Relaxed surfaces of YNiO3 (Pnma)

Miller indices refer to the conventional cell with roughly a = 5.5 Å, b = 7.4 Å, c = 5.2 Å. A slab's termination, or an adsorbate's site, needn't be the most stable one. Unless it was free, the lattice is the bulk crystal's, which may come from another functional.

A (121) slab with H added as an adsorbate (1 H, 16 Ni, 48 O and 16 Y atoms, net moment 8.9 μB), relaxed in RPBE with the first 40 atoms held:
81
Lattice="7.7053 0 0 -0.5497 10.7364 0 0 0 27.5512" pbc="T T F"
O 6.92 9.396 7.137
O -0.012 8.184 7.168
O 3.837 1.784 7.528
O 0.108 3.502 7.661
O 3.899 6.943 7.687
Y 5.695 2.784 8.362
Ni -0.31 10.647 8.422
Ni 4.142 0.129 8.454
O 6.088 0.585 8.518
Y 2.03 2.645 8.517
O 1.701 10.242 8.495
Y 5.907 7.789 8.604
Y 2.068 8.023 8.631
Ni 0.061 5.026 8.712
O 5.846 5.192 8.709
Ni 3.987 5.509 8.791
O 0.201 6.79 9.387
O 4.097 9.152 9.358
O 3.688 3.781 9.561
O 0.737 1.335 9.665
O 3.035 6.435 10.039
O 7.084 9.403 9.998
O 0.788 4.132 10.165
O 3.869 0.959 10.265
O 6.045 2.655 10.599
Y 5.95 0.085 10.846
O 1.791 8.476 11.036
Y 1.39 10.702 11.007
O 5.764 7.192 11.055
Ni -0.075 7.798 11.091
Ni 3.793 7.905 11.089
Ni 0.295 2.485 11.248
Ni 4.198 2.577 11.241
Y 6.407 5.016 11.389
Y 2.379 4.934 11.607
O 2.316 2.514 11.796
O -0.032 0.762 12.235
O 4.471 4.252 12.223
O 4.349 9.366 12.233
O 0.577 6.174 12.273
O 4.707 1.432 12.819
O 7.494 3.589 12.832
O 3.54 6.769 12.773
O -0.335 8.682 12.813
O 1.808 10.388 13.287
Y 1.724 7.966 13.497
Y 5.421 7.928 13.57
Ni -0.095 10.342 13.807
Ni 3.834 10.432 13.819
Y 2.722 2.213 14.029
O 2.359 4.478 14.037
Ni 0.339 5.053 14.001
Ni 4.256 5.162 13.951
O 6.11 5.769 13.987
Y 6.443 2.09 14.179
O 5.771 10.226 14.467
O 0.795 1.226 14.789
O 3.344 8.741 14.946
O 4.747 3.537 15.058
O 1.11 6.518 15.15
O 3.918 0.847 15.369
O 0.316 9.049 15.536
O 0.07 3.821 15.716
O 4.093 6.202 15.678
Y 2.21 4.887 16.338
Ni -0.062 7.361 16.294
Ni 4.302 7.975 16.352
O 6.298 1.641 16.518
O 2.458 2.693 16.515
Y 5.865 4.978 16.478
Y 2.097 10.208 16.474
Ni 0.571 2.088 16.59
Ni 4.418 2.229 16.628
Y 6.2 10.182 16.74
O 6.064 7.857 17.141
O 4.032 9.506 17.361
O 0.912 0.435 17.513
O 0.181 5.853 17.541
O 4.089 4.703 17.888
O 4.861 3.466 17.957
H 0.058 6.273 18.409

A (121) slab with H added as an adsorbate (1 H, 16 Ni, 48 O and 16 Y atoms, net moment 8.1 μB), relaxed in RPBE with the first 40 atoms held:
81
Lattice="7.7053 0 0 -0.5497 10.7364 0 0 0 27.5512" pbc="T T F"
O 6.92 9.396 7.137
O -0.012 8.184 7.168
O 3.837 1.784 7.528
O 0.108 3.502 7.661
O 3.899 6.943 7.687
Y 5.695 2.784 8.362
Ni -0.31 10.647 8.422
Ni 4.142 0.129 8.454
O 6.088 0.585 8.518
Y 2.03 2.645 8.517
O 1.701 10.242 8.495
Y 5.907 7.789 8.604
Y 2.068 8.023 8.631
Ni 0.061 5.026 8.712
O 5.846 5.192 8.709
Ni 3.987 5.509 8.791
O 0.201 6.79 9.387
O 4.097 9.152 9.358
O 3.688 3.781 9.561
O 0.737 1.335 9.665
O 3.035 6.435 10.039
O 7.084 9.403 9.998
O 0.788 4.132 10.165
O 3.869 0.959 10.265
O 6.045 2.655 10.599
Y 5.95 0.085 10.846
O 1.791 8.476 11.036
Y 1.39 10.702 11.007
O 5.764 7.192 11.055
Ni -0.075 7.798 11.091
Ni 3.793 7.905 11.089
Ni 0.295 2.485 11.248
Ni 4.198 2.577 11.241
Y 6.407 5.016 11.389
Y 2.379 4.934 11.607
O 2.316 2.514 11.796
O -0.032 0.762 12.235
O 4.471 4.252 12.223
O 4.349 9.366 12.233
O 0.577 6.174 12.273
O 4.716 1.428 12.838
O 7.476 3.612 12.83
O 3.543 6.757 12.777
O -0.325 8.696 12.812
O 1.827 10.412 13.257
Y 1.739 7.996 13.476
Y 5.43 7.924 13.566
Ni -0.056 10.354 13.813
Ni 3.855 10.442 13.833
O 2.32 4.478 14.034
Ni 0.317 5.061 13.969
Ni 4.221 5.142 13.989
Y 2.762 2.231 14.05
O 6.095 5.771 14.069
Y 6.464 2.094 14.183
O 5.826 10.209 14.492
O 0.817 1.245 14.772
O 3.464 8.753 14.837
O 4.76 3.489 15.04
O 1.01 6.519 15.042
O 3.899 0.802 15.43
O 0.489 9.128 15.502
O 0.046 3.757 15.661
O 4.005 6.164 15.75
Ni 4.039 7.9 16.328
Y 2.038 4.942 16.411
Ni 0.215 7.456 16.405
O 6.316 1.614 16.537
O 2.452 2.738 16.524
Y 5.963 4.977 16.468
Ni 0.595 2.102 16.566
Ni 4.425 2.241 16.628
Y 2.104 10.204 16.617
Y 6.236 10.182 16.766
O 0.152 5.897 17.382
O 4.113 9.361 17.392
O 0.943 0.536 17.516
O 4.887 3.467 17.942
O 4.155 4.703 17.892
O -0.392 8.448 17.874
H 7.198 7.798 18.588

A (121) slab (16 Ni, 48 O and 16 Y atoms, net moment 9.6 μB), relaxed in RPBE with the first 40 atoms held:
80
Lattice="7.7053 0 0 -0.5497 10.7364 0 0 0 27.5512" pbc="T T F"
O 6.92 9.396 7.137
O -0.012 8.184 7.168
O 3.837 1.784 7.528
O 0.108 3.502 7.661
O 3.899 6.943 7.687
Y 5.695 2.784 8.362
Ni -0.31 10.647 8.422
Ni 4.142 0.129 8.454
O 6.088 0.585 8.518
Y 2.03 2.645 8.517
O 1.701 10.242 8.495
Y 5.907 7.789 8.604
Y 2.068 8.023 8.631
Ni 0.061 5.026 8.712
O 5.846 5.192 8.709
Ni 3.987 5.509 8.791
O 0.201 6.79 9.387
O 4.097 9.152 9.358
O 3.688 3.781 9.561
O 0.737 1.335 9.665
O 3.035 6.435 10.039
O 7.084 9.403 9.998
O 0.788 4.132 10.165
O 3.869 0.959 10.265
O 6.045 2.655 10.599
Y 5.95 0.085 10.846
O 1.791 8.476 11.036
Y 1.39 10.702 11.007
O 5.764 7.192 11.055
Ni -0.075 7.798 11.091
Ni 3.793 7.905 11.089
Ni 0.295 2.485 11.248
Ni 4.198 2.577 11.241
Y 6.407 5.016 11.389
Y 2.379 4.934 11.607
O 2.316 2.514 11.796
O -0.032 0.762 12.235
O 4.471 4.252 12.223
O 4.349 9.366 12.233
O 0.577 6.174 12.273
O 4.705 1.444 12.826
O 7.493 3.597 12.83
O 3.547 6.769 12.765
O -0.338 8.696 12.81
O 1.802 10.402 13.278
Y 1.745 7.996 13.455
Y 5.422 7.924 13.564
Ni -0.093 10.349 13.815
Ni 3.833 10.447 13.821
Y 2.728 2.247 14.045
O 2.349 4.488 14.032
Ni 0.342 5.051 13.975
Ni 4.251 5.155 13.972
O 6.105 5.766 13.969
Y 6.435 2.12 14.207
O 5.775 10.236 14.473
O 0.796 1.228 14.785
O 3.343 8.751 14.927
O 1.111 6.534 15.044
O 4.756 3.535 15.065
O 3.908 0.859 15.378
O 0.334 9.09 15.501
O 0.039 3.764 15.676
O 4.078 6.187 15.683
Ni -0.046 7.34 16.216
Ni 4.277 7.961 16.328
Y 2.076 4.942 16.402
O 6.289 1.631 16.538
O 2.429 2.716 16.517
Y 2.097 10.22 16.484
Ni 0.563 2.077 16.581
Ni 4.399 2.257 16.631
Y 5.897 5.027 16.561
Y 6.187 10.179 16.747
O 6.036 7.814 17.01
O 0.181 5.899 17.315
O 4.034 9.497 17.348
O 0.905 0.44 17.513
O 4.056 4.707 17.914
O 4.819 3.481 17.963

A (121) slab with CO added as an adsorbate (1 C, 16 Ni, 49 O and 16 Y atoms, net moment 9.8 μB), relaxed in RPBE with the first 40 atoms held:
82
Lattice="7.7053 0 0 -0.5497 10.7364 0 0 0 27.5512" pbc="T T F"
O 6.92 9.396 7.137
O -0.012 8.184 7.168
O 3.837 1.784 7.528
O 0.108 3.502 7.661
O 3.899 6.943 7.687
Y 5.695 2.784 8.362
Ni -0.31 10.647 8.422
Ni 4.142 0.129 8.454
O 6.088 0.585 8.518
Y 2.03 2.645 8.517
O 1.701 10.242 8.495
Y 5.907 7.789 8.604
Y 2.068 8.023 8.631
Ni 0.061 5.026 8.712
O 5.846 5.192 8.709
Ni 3.987 5.509 8.791
O 0.201 6.79 9.387
O 4.097 9.152 9.358
O 3.688 3.781 9.561
O 0.737 1.335 9.665
O 3.035 6.435 10.039
O 7.084 9.403 9.998
O 0.788 4.132 10.165
O 3.869 0.959 10.265
O 6.045 2.655 10.599
Y 5.95 0.085 10.846
O 1.791 8.476 11.036
Y 1.39 10.702 11.007
O 5.764 7.192 11.055
Ni -0.075 7.798 11.091
Ni 3.793 7.905 11.089
Ni 0.295 2.485 11.248
Ni 4.198 2.577 11.241
Y 6.407 5.016 11.389
Y 2.379 4.934 11.607
O 2.316 2.514 11.796
O -0.032 0.762 12.235
O 4.471 4.252 12.223
O 4.349 9.366 12.233
O 0.577 6.174 12.273
O 4.711 1.461 12.798
O 7.476 3.596 12.823
O 3.549 6.766 12.776
O -0.334 8.702 12.832
O 1.83 10.451 13.254
Y 1.789 8.044 13.472
Y 5.41 7.936 13.741
Ni -0.066 10.384 13.799
Ni 3.843 10.471 13.8
Y 2.734 2.266 14.026
O 2.29 4.477 14.011
Ni 0.31 5.062 13.956
Ni 4.161 5.169 13.963
O 6.049 5.762 14.037
Y 6.411 2.148 14.198
O 5.796 10.358 14.431
O 0.819 1.256 14.8
O 3.509 8.75 14.873
O 4.7 3.569 15.04
O 1.061 6.522 14.987
O 3.941 0.907 15.35
O 0.503 9.192 15.398
O -0.02 3.815 15.701
O 3.828 6.157 15.725
Ni 0.114 7.498 16.209
O 6.01 7.85 16.27
Y 2.001 4.914 16.414
Y 5.863 5.229 16.439
O 6.242 1.661 16.506
Y 1.953 10.485 16.517
Ni 0.439 2.102 16.601
Ni 4.417 2.328 16.614
O 2.37 2.669 16.575
Ni 3.732 7.915 16.568
Y 5.964 10.171 16.675
O 0.157 6.064 17.328
O 3.83 9.636 17.421
O 0.668 0.433 17.53
O 4.907 3.552 17.903
O 4.109 4.736 17.935
C 3.571 7.456 18.29
O 3.426 7.362 19.427

A (121) slab with CO added as an adsorbate (1 C, 16 Ni, 49 O and 16 Y atoms, net moment 10.6 μB), relaxed in RPBE with the first 40 atoms held:
82
Lattice="7.7053 0 0 -0.5497 10.7364 0 0 0 27.5512" pbc="T T F"
O 6.92 9.396 7.137
O -0.012 8.184 7.168
O 3.837 1.784 7.528
O 0.108 3.502 7.661
O 3.899 6.943 7.687
Y 5.695 2.784 8.362
Ni -0.31 10.647 8.422
Ni 4.142 0.129 8.454
O 6.088 0.585 8.518
Y 2.03 2.645 8.517
O 1.701 10.242 8.495
Y 5.907 7.789 8.604
Y 2.068 8.023 8.631
Ni 0.061 5.026 8.712
O 5.846 5.192 8.709
Ni 3.987 5.509 8.791
O 0.201 6.79 9.387
O 4.097 9.152 9.358
O 3.688 3.781 9.561
O 0.737 1.335 9.665
O 3.035 6.435 10.039
O 7.084 9.403 9.998
O 0.788 4.132 10.165
O 3.869 0.959 10.265
O 6.045 2.655 10.599
Y 5.95 0.085 10.846
O 1.791 8.476 11.036
Y 1.39 10.702 11.007
O 5.764 7.192 11.055
Ni -0.075 7.798 11.091
Ni 3.793 7.905 11.089
Ni 0.295 2.485 11.248
Ni 4.198 2.577 11.241
Y 6.407 5.016 11.389
Y 2.379 4.934 11.607
O 2.316 2.514 11.796
O -0.032 0.762 12.235
O 4.471 4.252 12.223
O 4.349 9.366 12.233
O 0.577 6.174 12.273
O 4.711 1.435 12.814
O 7.484 3.594 12.818
O 3.559 6.761 12.796
O -0.338 8.708 12.822
O 1.835 10.454 13.249
Y 1.776 8.037 13.435
Y 5.427 7.932 13.686
Ni -0.066 10.387 13.798
Ni 3.842 10.455 13.81
Ni 0.338 5.054 13.946
Y 2.753 2.246 14.047
O 2.32 4.465 13.986
Ni 4.183 5.129 13.994
O 6.055 5.747 13.999
Y 6.411 2.137 14.206
O 5.784 10.34 14.438
O 0.794 1.271 14.757
O 3.401 8.768 14.889
O 4.72 3.506 15.021
O 1.112 6.523 14.973
O 3.951 0.843 15.402
O 0.482 9.211 15.376
O 0.013 3.803 15.702
O 3.896 6.044 15.783
Ni 0.126 7.512 16.142
O 5.966 7.835 16.147
Y 6.011 5.228 16.444
Ni 4.025 7.838 16.426
O 6.272 1.642 16.538
O 2.402 2.653 16.482
Y 1.937 4.913 16.471
Y 2.084 10.286 16.548
Ni 0.512 2.04 16.576
Ni 4.376 2.316 16.625
Y 6.048 10.18 16.692
O 0.194 6.129 17.289
O 3.981 9.409 17.413
O 0.797 0.378 17.493
O 4.885 3.715 17.879
C 4.199 4.796 18.37
O 2.941 4.76 18.537
O 4.945 5.829 18.494

A (121) slab (16 Ni, 48 O and 16 Y atoms, net moment 9.9 μB), relaxed in RPBE with the first 40 atoms held:
80
Lattice="7.7053 0 0 -0.5497 10.7364 0 0 0 27.5512" pbc="T T F"
O 6.92 9.396 7.137
O -0.012 8.184 7.168
O 3.837 1.784 7.528
O 0.108 3.502 7.661
O 3.899 6.943 7.687
Y 5.695 2.784 8.362
Ni -0.31 10.647 8.422
Ni 4.142 0.129 8.454
O 6.088 0.585 8.518
Y 2.03 2.645 8.517
O 1.701 10.242 8.495
Y 5.907 7.789 8.604
Y 2.068 8.023 8.631
Ni 0.061 5.026 8.712
O 5.846 5.192 8.709
Ni 3.987 5.509 8.791
O 0.201 6.79 9.387
O 4.097 9.152 9.358
O 3.688 3.781 9.561
O 0.737 1.335 9.665
O 3.035 6.435 10.039
O 7.084 9.403 9.998
O 0.788 4.132 10.165
O 3.869 0.959 10.265
O 6.045 2.655 10.599
Y 5.95 0.085 10.846
O 1.791 8.476 11.036
Y 1.39 10.702 11.007
O 5.764 7.192 11.055
Ni -0.075 7.798 11.091
Ni 3.793 7.905 11.089
Ni 0.295 2.485 11.248
Ni 4.198 2.577 11.241
Y 6.407 5.016 11.389
Y 2.379 4.934 11.607
O 2.316 2.514 11.796
O -0.032 0.762 12.235
O 4.471 4.252 12.223
O 4.349 9.366 12.233
O 0.577 6.174 12.273
O 4.71 1.449 12.818
O 7.486 3.587 12.818
O 3.549 6.776 12.777
O -0.342 8.699 12.828
O 1.812 10.438 13.256
Y 1.748 8.016 13.448
Y 5.427 7.932 13.66
Ni -0.069 10.372 13.809
Ni 3.836 10.464 13.805
Y 2.739 2.242 14.044
O 2.333 4.47 14.016
Ni 0.334 5.044 13.961
Ni 4.202 5.151 13.96
O 6.071 5.756 13.992
Y 6.435 2.126 14.203
O 5.791 10.288 14.453
O 0.809 1.252 14.787
O 3.346 8.814 14.884
O 1.09 6.508 15.012
O 4.748 3.543 15.052
O 3.938 0.872 15.388
O 0.448 9.158 15.501
O 0.028 3.793 15.692
O 3.925 6.155 15.664
Ni 0.143 7.432 16.267
O 5.987 7.751 16.34
Ni 4.066 7.917 16.34
Y 2.061 4.918 16.418
Y 5.924 5.155 16.447
O 6.294 1.622 16.532
Y 2.099 10.302 16.54
Ni 0.533 2.08 16.598
Ni 4.439 2.299 16.627
O 2.427 2.703 16.557
Y 6.139 10.159 16.688
O 0.229 5.994 17.366
O 4.02 9.441 17.392
O 0.838 0.427 17.525
O 4.913 3.55 17.913
O 4.139 4.762 17.883

A (121) slab (12 Ni, 36 O and 12 Y atoms, net moment 13 μB), relaxed in RPBE:
60
Lattice="7.7053 0 0 -0.5497 10.7364 0 0 0 22.9583" pbc="T T F"
O 3.81 1.594 7.818
O -0.084 3.389 7.844
O 7.13 9.018 7.778
O 4 6.878 7.9
O 2.007 5.036 8.176
Y 1.972 2.697 8.546
Y 5.67 2.678 8.666
Ni 4.133 0.012 8.811
Ni 0.162 5.021 8.77
Ni -0.218 10.42 8.81
O 6.091 0.451 8.857
Ni 3.801 5.31 8.888
Y 2.197 7.806 8.883
O 1.748 10.018 8.851
Y 5.847 7.653 8.973
O 5.835 5.118 9.181
O 0.265 6.79 9.445
O 4.126 9.046 9.713
O 3.621 3.614 9.77
O 0.838 1.288 9.864
O 3.216 6.422 10.416
O 0.568 4.1 10.5
O 3.882 0.814 10.62
O 7.2 9.442 10.553
O 6.026 2.513 10.891
Y 5.978 0.067 11.155
O 5.822 7.239 11.361
Y 1.394 10.691 11.402
Ni 0.275 2.484 11.479
Ni 4.127 2.484 11.479
Ni 0 7.852 11.479
Ni 3.853 7.852 11.479
Y 6.311 5.013 11.557
O 1.883 8.466 11.597
Y 2.277 4.901 11.804
O 2.229 2.455 12.068
O 4.373 4.154 12.338
O 0.505 6.262 12.406
O -0.018 0.867 12.458
O 4.489 9.282 12.543
O 7.417 3.68 13.095
O 4.634 1.354 13.188
O 3.579 6.658 13.245
O -0.265 8.915 13.513
O 1.87 10.586 13.777
Y 1.858 8.051 13.985
O 2.164 4.517 14.101
Ni 4.122 4.956 14.147
Ni 0.218 5.284 14.148
O 5.958 5.686 14.107
Y 5.508 7.898 14.075
Ni 3.904 10.394 14.07
Ni -0.162 10.683 14.188
Y 2.585 2.29 14.293
Y 6.283 2.271 14.413
O 5.698 10.669 14.782
O 0.633 1.578 15.114
O 4.445 3.373 15.14
O 3.706 8.826 15.058
O 0.575 6.686 15.18

A (121) slab with H added as an adsorbate (1 H, 12 Ni, 36 O and 12 Y atoms, net moment 13.4 μB), relaxed in RPBE with the first 35 atoms held:
61
Lattice="7.7053 0 0 -0.5497 10.7364 0 0 0 22.9583" pbc="T T F"
O 7.13 9.018 6.528
O 3.81 1.594 6.568
O -0.084 3.389 6.594
O 4 6.878 6.65
O 2.007 5.036 6.926
Y 1.972 2.697 7.296
Y 5.67 2.678 7.416
Ni 0.162 5.021 7.52
Ni 4.133 0.012 7.561
O 6.091 0.451 7.607
Ni 3.801 5.31 7.638
Y 2.197 7.806 7.633
O 1.748 10.018 7.601
Ni -0.218 10.42 7.56
Y 5.847 7.653 7.723
O 5.835 5.118 7.931
O 0.265 6.79 8.195
O 3.621 3.614 8.52
O 4.126 9.046 8.463
O 0.838 1.288 8.614
O 3.216 6.422 9.166
O 0.568 4.1 9.25
O 7.2 9.442 9.303
O 3.882 0.814 9.37
O 6.026 2.513 9.641
Y 5.978 0.067 9.905
O 5.822 7.239 10.111
Ni 0.275 2.484 10.229
Ni 4.127 2.484 10.229
Ni 0 7.852 10.229
Ni 3.853 7.852 10.229
Y 1.394 10.691 10.152
Y 6.311 5.013 10.307
O 1.883 8.466 10.347
Y 2.277 4.901 10.554
O 2.226 2.451 10.819
O 4.377 4.157 11.091
O -0.02 0.858 11.22
O 0.519 6.277 11.198
O 4.479 9.29 11.294
O 7.42 3.67 11.828
O 4.629 1.345 11.941
O 3.581 6.656 11.986
O -0.265 8.876 12.332
O 1.873 10.555 12.529
Y 1.891 8.099 12.683
Y 5.475 7.883 12.8
Ni 3.91 10.394 12.84
O 2.165 4.498 12.885
Ni 4.144 4.944 12.908
Ni 0.24 5.213 12.899
O 5.978 5.677 12.936
Y 2.598 2.279 13.036
Ni -0.161 10.668 12.966
Y 6.283 2.248 13.155
O 5.696 10.67 13.556
O 3.702 8.808 13.821
O 0.644 1.58 13.871
O 4.46 3.349 13.907
O 0.714 6.691 14.105
H 1.167 6.305 14.872

A (121) slab with OH added as an adsorbate (1 H, 12 Ni, 37 O and 12 Y atoms, net moment 12.4 μB), relaxed in RPBE with the first 35 atoms held:
62
Lattice="7.7053 0 0 -0.5497 10.7364 0 0 0 22.9583" pbc="T T F"
O 7.13 9.018 6.528
O 3.81 1.594 6.568
O -0.084 3.389 6.594
O 4 6.878 6.65
O 2.007 5.036 6.926
Y 1.972 2.697 7.296
Y 5.67 2.678 7.416
Ni 0.162 5.021 7.52
Ni 4.133 0.012 7.561
O 6.091 0.451 7.607
Ni 3.801 5.31 7.638
Y 2.197 7.806 7.633
O 1.748 10.018 7.601
Ni -0.218 10.42 7.56
Y 5.847 7.653 7.723
O 5.835 5.118 7.931
O 0.265 6.79 8.195
O 3.621 3.614 8.52
O 4.126 9.046 8.463
O 0.838 1.288 8.614
O 3.216 6.422 9.166
O 0.568 4.1 9.25
O 7.2 9.442 9.303
O 3.882 0.814 9.37
O 6.026 2.513 9.641
Y 5.978 0.067 9.905
O 5.822 7.239 10.111
Ni 0.275 2.484 10.229
Ni 4.127 2.484 10.229
Ni 0 7.852 10.229
Ni 3.853 7.852 10.229
Y 1.394 10.691 10.152
Y 6.311 5.013 10.307
O 1.883 8.466 10.347
Y 2.277 4.901 10.554
O 2.239 2.447 10.839
O 4.368 4.174 11.066
O 0.508 6.248 11.142
O -0.004 0.862 11.183
O 4.441 9.34 11.345
O 4.712 1.353 11.856
O 7.371 3.66 11.896
O 3.589 6.698 11.968
O -0.234 8.872 12.172
O 1.851 10.533 12.44
Y 1.882 8.053 12.713
O 2.178 4.518 12.843
Ni 4.159 5.011 12.848
O 5.968 5.747 12.821
Y 5.506 7.97 12.826
Ni 0.209 5.273 12.889
Ni 3.896 10.438 12.86
Ni -0.111 10.647 12.868
Y 2.643 2.253 13.119
Y 6.25 2.164 13.266
O 5.816 10.509 13.477
O 0.651 1.526 13.843
O 4.507 3.512 13.831
O 3.682 8.839 13.849
O 0.592 6.668 13.916
O 4.134 0.865 14.369
H 4.054 0.232 15.102

A (121) slab with OH added as an adsorbate (1 H, 12 Ni, 37 O and 12 Y atoms, net moment 11.6 μB), relaxed in RPBE with the first 35 atoms held:
62
Lattice="7.7053 0 0 -0.5497 10.7364 0 0 0 22.9583" pbc="T T F"
O 7.13 9.018 6.528
O 3.81 1.594 6.568
O -0.084 3.389 6.594
O 4 6.878 6.65
O 2.007 5.036 6.926
Y 1.972 2.697 7.296
Y 5.67 2.678 7.416
Ni 0.162 5.021 7.52
Ni 4.133 0.012 7.561
O 6.091 0.451 7.607
Ni 3.801 5.31 7.638
Y 2.197 7.806 7.633
O 1.748 10.018 7.601
Ni -0.218 10.42 7.56
Y 5.847 7.653 7.723
O 5.835 5.118 7.931
O 0.265 6.79 8.195
O 3.621 3.614 8.52
O 4.126 9.046 8.463
O 0.838 1.288 8.614
O 3.216 6.422 9.166
O 0.568 4.1 9.25
O 7.2 9.442 9.303
O 3.882 0.814 9.37
O 6.026 2.513 9.641
Y 5.978 0.067 9.905
O 5.822 7.239 10.111
Ni 0.275 2.484 10.229
Ni 4.127 2.484 10.229
Ni 0 7.852 10.229
Ni 3.853 7.852 10.229
Y 1.394 10.691 10.152
Y 6.311 5.013 10.307
O 1.883 8.466 10.347
Y 2.277 4.901 10.554
O 2.234 2.46 10.819
O 4.367 4.159 11.067
O 0.007 0.862 11.177
O 0.505 6.24 11.245
O 4.495 9.291 11.29
O 7.41 3.643 11.806
O 4.641 1.415 12.011
O 3.577 6.693 11.974
O -0.267 8.954 12.137
O 1.889 10.559 12.498
O 5.909 5.702 12.686
Y 1.817 8.044 12.736
O 2.218 4.562 12.821
Y 5.56 7.938 12.836
Ni 3.919 10.421 12.812
Ni 4.109 4.97 12.873
Ni 0.088 5.299 12.929
Ni -0.152 10.693 12.881
Y 2.592 2.323 13.05
Y 6.365 2.384 13.325
O 5.721 10.674 13.521
O 3.715 8.842 13.79
O 0.685 1.498 13.864
O 4.397 3.438 13.913
O 0.319 6.855 13.89
O -0.216 4.209 14.432
H 7.23 4.831 15.132

A (121) slab (16 Ni, 48 O and 16 Y atoms, net moment 20 μB), relaxed in r2SCAN:
80
Lattice="7.5433 0 0 -0.459 10.5513 0 0 0 27.4049" pbc="T T F"
O 0.054 8.047 8.405
O 6.816 9.232 8.397
O 3.807 1.698 8.714
O 0.196 3.334 8.877
O 3.816 6.892 8.907
Y 5.631 2.719 9.523
O 5.687 5.104 9.598
Ni 4.047 0.11 9.681
O 5.919 0.522 9.747
O 1.687 10.15 9.714
Ni -0.271 10.437 9.711
Y 2.034 2.455 9.751
Y 5.79 7.667 9.79
Y 2.014 7.919 9.846
Ni 0.022 4.924 9.872
Ni 3.929 5.427 9.951
O 0.199 6.669 10.602
O 4.027 9.011 10.607
O 3.586 3.749 10.713
O 0.606 1.311 10.934
O 3.014 6.306 11.211
O 6.975 9.253 11.258
O 3.693 0.985 11.402
O 0.589 4.077 11.45
O 5.869 2.643 11.771
Y 5.762 0.142 12.081
O 5.634 7.119 12.239
Y 1.851 0.003 12.264
Ni -0.041 7.7 12.288
Ni 3.726 7.785 12.268
O 1.794 8.34 12.254
Ni 0.22 2.485 12.438
Ni 4.047 2.569 12.375
Y 6.211 4.959 12.61
Y 2.251 4.887 12.752
O 2.176 2.493 12.928
O 7.438 0.879 13.44
O 4.302 4.155 13.405
O 0.515 6.2 13.425
O 4.232 9.268 13.422
O 4.566 1.418 13.965
O 7.312 3.58 13.983
O 3.486 6.649 13.98
O -0.301 8.693 14
O 1.825 10.356 14.477
Y 1.75 7.962 14.653
Y 5.334 7.889 14.795
Ni -0.046 10.28 15.03
Ni 3.781 10.364 14.967
Y 2.609 2.295 15.141
Ni 0.275 5.064 15.137
Ni 4.042 5.149 15.117
O 2.207 4.509 15.151
O 5.911 5.729 15.166
Y 6.242 2.155 15.324
O 5.675 10.206 15.634
O 0.767 1.312 16.003
O 3.412 8.772 15.955
O 4.57 3.595 16.147
O 0.987 6.543 16.194
O 3.854 0.987 16.47
O 0.415 9.099 16.692
O -0.026 3.837 16.798
O 3.802 6.18 16.803
Ni 0.072 7.421 17.454
Ni 3.979 7.924 17.533
Y 1.987 4.93 17.559
Y 5.754 5.182 17.615
O 6.084 1.775 17.658
Ni 0.413 2.187 17.724
Ni 4.272 2.412 17.694
O 2.314 2.699 17.691
Y 1.968 10.394 17.654
O 5.858 7.745 17.807
Y 5.913 10.13 17.882
O 0.185 5.957 18.498
O 3.805 9.515 18.528
O 0.653 0.6 18.691
O 4.728 3.617 19.008
O 3.947 4.801 19

A (001) slab (12 Ni, 36 O and 12 Y atoms, net moment 12 μB), relaxed in r2SCAN:
60
Lattice="5.4938 0 0 0 7.3918 0 0 0 30.2497" pbc="T T F"
O 3.755 3.872 7.834
O 3.755 7.216 7.834
O 5.346 1.848 8.198
Y 2.563 5.544 8.603
Ni 5.373 0.027 8.708
Y 3.141 1.848 8.707
Ni 5.373 3.669 8.708
O 0.246 5.544 8.988
O 1.577 0.351 9.589
O 1.577 3.345 9.589
O 4.377 0.362 10.347
O 4.377 3.334 10.347
O 2.943 5.544 10.747
Y 0.405 1.848 11.126
Ni 2.736 0 11.248
Ni 2.736 3.696 11.248
Y 5.144 5.544 11.309
O 2.573 1.848 11.75
O 1.113 4.073 12.241
O 1.113 7.014 12.241
O 3.866 4.067 12.846
O 3.866 7.021 12.846
O 5.353 1.848 13.32
Y 2.378 5.544 13.742
Ni 0.016 3.697 13.831
Ni 0.016 7.391 13.831
Y 3.163 1.848 13.924
O 0.179 5.544 14.337
O 1.672 0.367 14.832
O 1.672 3.329 14.832
O 4.419 0.367 15.418
O 4.419 3.329 15.418
O 2.926 5.544 15.913
Y 0.416 1.848 16.326
Ni 2.763 3.697 16.419
Ni 2.763 7.391 16.419
Y 5.125 5.544 16.508
O 2.606 1.848 16.93
O 1.119 4.067 17.404
O 1.119 7.021 17.404
O 3.86 4.073 18.009
O 3.86 7.014 18.009
O 5.32 1.848 18.5
Y 2.397 5.544 18.94
Ni 5.483 0 19.002
Ni 5.483 3.696 19.002
Y 3.152 1.848 19.124
O 0.196 5.544 19.503
O 1.63 0.362 19.902
O 1.63 3.334 19.902
O 4.324 0.351 20.661
O 4.324 3.345 20.661
O 2.992 5.544 21.261
Ni 2.626 0.027 21.542
Y 0.394 1.848 21.543
Ni 2.626 3.669 21.542
Y 5.31 5.544 21.646
O 2.599 1.848 22.052
O 1.008 3.872 22.416
O 1.008 7.216 22.416

A (100) slab (8 Ni, 24 O and 8 Y atoms, net moment 8 μB), relaxed in r2SCAN:
40
Lattice="5.1691 0 0 0 7.3918 0 0 0 25.7114" pbc="T T F"
O 0.928 3.854 7.828
O 0.928 7.233 7.828
Y 0.124 1.848 8.467
O 3.049 5.544 8.518
O 2.26 1.848 8.797
Ni 2.49 3.78 8.782
Ni 2.49 7.307 8.782
Y 0.076 5.544 9.025
O 4.11 0.336 9.76
O 4.11 3.36 9.76
O 1.577 4.061 10.481
O 1.577 7.027 10.481
Y 2.733 1.848 11.055
O 4.655 5.544 11.298
O 0.503 1.848 11.518
Ni 5.164 3.716 11.458
Ni 5.164 7.372 11.458
Y 2.507 5.544 11.935
O 3.623 0.357 12.537
O 3.623 3.339 12.537
O 1.039 4.053 13.174
O 1.039 7.035 13.174
Y 5.092 1.848 13.776
O 3.088 5.544 14.193
Ni 2.58 0.02 14.254
Ni 2.58 3.676 14.254
O 2.071 1.848 14.414
Y 0.148 5.544 14.657
O 4.162 0.365 15.231
O 4.162 3.331 15.231
O 1.525 4.032 15.952
O 1.525 7.056 15.952
Y 2.66 1.848 16.687
Ni 5.075 0.084 16.929
Ni 5.075 3.611 16.929
O 4.845 5.544 16.914
O 0.465 1.848 17.193
Y 2.708 5.544 17.245
O 3.512 0.158 17.884
O 3.512 3.538 17.884
